Relaxed structures: Pm-3m NbO(110) on Pm-3m Ca3BiN(110)

4 cells of NbO(110) on 3 of Ca3BiN(110), with [001] along [1-11]; the film is strained by +0.4% and +0.4% in the plane and −0.2% along its normal. The learned potential PET-MAD placed the film on the substrate, for up to three pairs of terminations. DFT then relaxed up to 6 Å on each side of the interface, with the rest of the substrate held and the rest of the film rigid, and the same atoms of each slab alone.

The interface (21 Bi, 63 Ca, 21 N, 48 Nb and 48 O atoms), relaxed in r2SCAN+rVV10:
201
Lattice="4.8769 6.897 0 -9.7538 6.897 0 0 0 50.4" pbc="T T F"
Ca -7.319 5.337 7.217
Ca -2.442 5.337 7.217
Ca 2.435 5.337 7.217
Ca 0.001 3.282 8.536
Ca -4.876 10.179 8.536
Ca 0.001 10.179 8.536
N -2.442 3.603 8.575
N 2.434 3.603 8.575
Bi -4.879 6.813 8.569
Bi -0.002 6.813 8.569
N -2.442 10.5 8.575
Bi -4.879 13.71 8.569
Ca -7.314 8.52 10.099
Ca -2.437 8.52 10.099
Ca 2.44 8.52 10.099
Ca -2.437 5.089 10.407
Ca 2.439 5.089 10.407
Ca -2.437 11.986 10.407
Ca 0.001 0.014 11.99
Bi -0.003 3.398 12.005
N -7.317 6.902 12.007
Ca -4.876 6.911 11.99
N -2.44 6.902 12.007
Ca 0.001 6.911 11.99
N 2.436 6.902 12.007
Bi -4.88 10.295 12.005
Bi -0.003 10.295 12.005
Ca -2.438 1.724 13.698
Ca -7.315 5.173 13.698
Ca -2.438 5.173 13.698
Ca 2.438 5.173 13.698
Ca -7.315 8.621 13.698
Ca -2.439 8.621 13.698
Bi 0 0 15.422
Ca -4.877 3.449 15.422
N -2.439 3.449 15.422
Ca 0 3.449 15.422
N 2.438 3.448 15.422
Bi -4.877 6.897 15.422
Bi 0 6.897 15.422
Ca -4.877 10.345 15.422
N -2.439 10.345 15.422
Ca -2.438 1.724 17.146
Ca -7.315 5.173 17.146
Ca -2.438 5.173 17.146
Ca 2.438 5.173 17.146
Ca -7.315 8.621 17.146
Ca -2.439 8.621 17.146
Ca 0 0 18.871
Bi -4.877 3.449 18.871
Bi 0 3.449 18.871
N -7.315 6.897 18.871
Ca -4.877 6.897 18.871
N -2.439 6.897 18.871
Ca 0 6.897 18.871
N 2.438 6.897 18.871
Bi -4.877 10.345 18.871
Ca -2.438 1.724 20.595
Ca -7.315 5.173 20.595
Ca -2.438 5.173 20.595
Ca 2.438 5.173 20.595
Ca -7.315 8.621 20.595
Ca -2.439 8.621 20.595
Bi 0 0 22.319
Ca -4.877 3.449 22.319
N -2.439 3.449 22.319
Ca 0 3.449 22.319
N 2.438 3.448 22.319
Bi -4.877 6.897 22.319
Bi 0 6.897 22.319
Ca -4.877 10.345 22.319
N -2.439 10.345 22.319
Ca -2.438 1.724 24.043
Ca -7.315 5.173 24.043
Ca -2.438 5.173 24.043
Ca 2.438 5.173 24.043
Ca -7.315 8.621 24.043
Ca -2.439 8.621 24.043
Bi 0.017 3.412 25.712
Ca -0.029 6.798 25.728
N -2.435 6.917 25.731
Ca -4.85 6.951 25.659
Ca 0.002 0.005 25.776
N 2.423 6.841 25.793
N -7.29 6.953 25.77
Bi -0.021 10.33 25.774
Bi -4.85 10.409 25.826
Ca -7.238 8.62 27.415
Ca -2.351 8.606 27.445
Ca -2.596 5.139 27.508
Ca 2.474 5.223 27.541
Ca 2.248 8.493 27.533
Ca -7.187 5.306 27.579
Bi -4.766 7.211 28.811
Ca -0.255 3.129 28.89
Bi -0.122 6.601 29.013
N -2.512 3.381 29.101
Bi -4.818 13.734 29.126
N -2.125 10.831 29.435
Ca 0.113 10.045 29.536
Ca -4.767 10.442 29.641
N 2.39 3.381 29.653
Nb 1.46 4.27 31.001
Ca -2.072 4.679 31.036
Ca -7.275 7.95 30.985
O -0.362 3.018 31.202
O 2.236 6.247 31.232
Nb -2.21 11.441 31.237
Nb -1.549 1.17 31.39
O -3.502 9.706 31.436
O -5.862 6.261 31.502
Nb -4.256 7.752 31.539
Ca 0.258 7.315 32.021
O -5.702 8.738 32.713
O 1.767 8.957 32.656
O -0.814 5.506 32.82
O -3.294 12.405 32.808
Nb -4.724 5.445 32.911
Nb -2.2 9.126 32.853
Nb 0.344 2.238 32.959
Nb 2.889 5.585 32.977
Nb -2.126 6.395 34.129
O -0.792 8.082 34.097
Nb -6.868 9.81 34.055
O -3.249 4.636 34.188
O 1.552 6.5 34.184
O -8.091 8.088 34.166
Nb 2.885 8.167 34.212
Nb 0.411 9.828 34.173
O -5.598 11.491 34.199
Nb -4.486 13.329 34.16
O -0.858 3.036 34.321
Nb 0.413 4.728 34.289
Nb -4.515 8.058 34.277
Nb -2.13 11.552 34.296
O -5.751 6.356 34.387
O -3.325 9.805 34.358
O 1.627 3.812 35.736
Nb 0.318 7.297 35.744
O -0.849 10.687 35.75
Nb -2.102 3.866 35.761
O -3.296 7.248 35.763
Nb -6.993 7.279 35.773
O 4.024 7.282 35.76
Nb -4.537 10.732 35.78
O -0.861 2.959 37.222
O -3.308 4.688 37.219
Nb 0.329 4.705 37.195
O -5.738 6.407 37.222
Nb -2.082 6.406 37.228
O 1.577 6.407 37.222
O -8.185 8.137 37.219
O -0.87 8.137 37.219
Nb -4.548 8.153 37.195
Nb 2.767 8.153 37.195
Nb -6.958 9.855 37.228
O -3.299 9.856 37.222
Nb 0.357 9.855 37.228
O -5.747 11.585 37.219
Nb -2.11 11.602 37.195
Nb -4.52 13.303 37.228
Nb 0.329 2.13 38.701
O -0.829 5.527 38.722
Nb -4.548 5.579 38.701
Nb 2.768 5.579 38.701
O -5.706 8.976 38.722
Nb -2.109 9.027 38.701
O 1.609 8.976 38.722
O -3.268 12.424 38.722
O -3.238 4.64 40.032
O -8.115 8.089 40.032
O -0.799 8.089 40.032
O -5.676 11.537 40.032
Nb -2.036 6.378 40.212
Nb -6.913 9.826 40.212
Nb 0.402 9.826 40.212
Nb -4.475 13.274 40.212
Nb 0.41 4.646 40.267
Nb -4.467 8.094 40.267
Nb 2.848 8.094 40.267
Nb -2.029 11.543 40.267
O -0.745 2.875 40.391
O -5.622 6.324 40.391
O 1.694 6.324 40.391
O -3.183 9.772 40.391
Nb -2.162 3.891 41.523
Nb -7.039 7.339 41.523
Nb 0.277 7.339 41.523
Nb -4.6 10.788 41.523
O 1.612 3.797 41.699
O -3.265 7.246 41.699
O 4.051 7.246 41.699
O -0.826 10.694 41.699
Nb -1.984 6.338 42.851
Nb -6.861 9.787 42.851
Nb 0.454 9.787 42.851
Nb -4.423 13.235 42.851
O -2.998 4.473 43.273
O -7.875 7.921 43.273
O -0.56 7.921 43.273
O -5.437 11.37 43.273

The strained slab of Pm-3m NbO(110) alone (48 Nb and 48 O atoms), relaxed in r2SCAN+rVV10:
96
Lattice="4.8769 6.897 0 -9.7538 6.897 0 0 0 25.6" pbc="T T F"
O -0.619 2.61 6.774
O -5.496 6.059 6.774
O 1.819 6.059 6.774
O -3.057 9.507 6.774
Nb 0.423 4.459 7.153
Nb -4.454 7.908 7.153
Nb 2.862 7.908 7.153
Nb -2.015 11.356 7.153
O -0.844 5.356 8.314
O -5.721 8.804 8.314
O 1.595 8.804 8.314
O -3.282 12.253 8.314
Nb 0.259 1.99 8.496
Nb -4.618 5.439 8.496
Nb 2.697 5.439 8.496
Nb -2.18 8.887 8.496
O -3.252 4.47 9.711
Nb -2.092 6.236 9.749
O -8.128 7.918 9.71
O -0.813 7.918 9.71
Nb -6.968 9.685 9.749
Nb 0.347 9.685 9.749
O -5.69 11.367 9.711
Nb -4.53 13.133 9.749
Nb 0.369 4.498 9.816
Nb -4.508 7.946 9.816
Nb 2.807 7.946 9.816
Nb -2.07 11.395 9.816
O -0.906 2.812 9.905
O -5.782 6.261 9.905
O 1.533 6.261 9.905
O -3.344 9.709 9.905
Nb -2.162 3.705 11.344
O 1.542 3.671 11.329
O -3.334 7.119 11.329
O 3.981 7.119 11.329
Nb -7.039 7.154 11.344
Nb 0.276 7.154 11.344
Nb -4.601 10.602 11.344
O -0.896 10.568 11.329
O -0.916 2.819 12.798
O -3.363 4.548 12.796
Nb 0.274 4.564 12.772
O -5.793 6.267 12.798
Nb -2.137 6.266 12.805
O 1.522 6.267 12.798
O -8.24 7.996 12.796
Nb -4.603 8.013 12.772
O -0.925 7.996 12.796
Nb 2.712 8.013 12.772
Nb -7.014 9.714 12.805
O -3.355 9.716 12.798
Nb 0.302 9.714 12.805
O -5.802 11.445 12.796
Nb -2.165 11.461 12.772
Nb -4.575 13.163 12.805
Nb 0.274 1.99 14.277
Nb -4.603 5.438 14.277
O -0.884 5.387 14.298
Nb 2.713 5.438 14.277
O -5.761 8.835 14.298
O 1.554 8.835 14.298
Nb -2.164 8.887 14.277
O -3.323 12.284 14.298
O -3.293 4.5 15.609
O -8.17 7.948 15.609
O -0.854 7.948 15.609
O -5.731 11.397 15.609
Nb 0.355 4.505 15.844
Nb -2.092 6.237 15.789
Nb -4.522 7.954 15.844
Nb 2.793 7.954 15.844
Nb -6.968 9.686 15.789
Nb 0.347 9.686 15.789
Nb -2.084 11.402 15.844
Nb -4.53 13.134 15.789
O -0.8 2.735 15.967
O -5.677 6.183 15.967
O 1.639 6.183 15.967
O -3.238 9.632 15.967
Nb -2.217 3.75 17.1
Nb -7.094 7.199 17.1
Nb 0.222 7.199 17.1
Nb -4.655 10.647 17.1
O 1.557 3.657 17.276
O -3.32 7.106 17.276
O 3.995 7.106 17.276
O -0.881 10.554 17.276
Nb -2.039 6.198 18.428
Nb -6.916 9.647 18.428
Nb 0.399 9.647 18.428
Nb -4.478 13.095 18.428
O -3.053 4.333 18.85
O -7.93 7.781 18.85
O -0.615 7.781 18.85
O -5.492 11.23 18.85
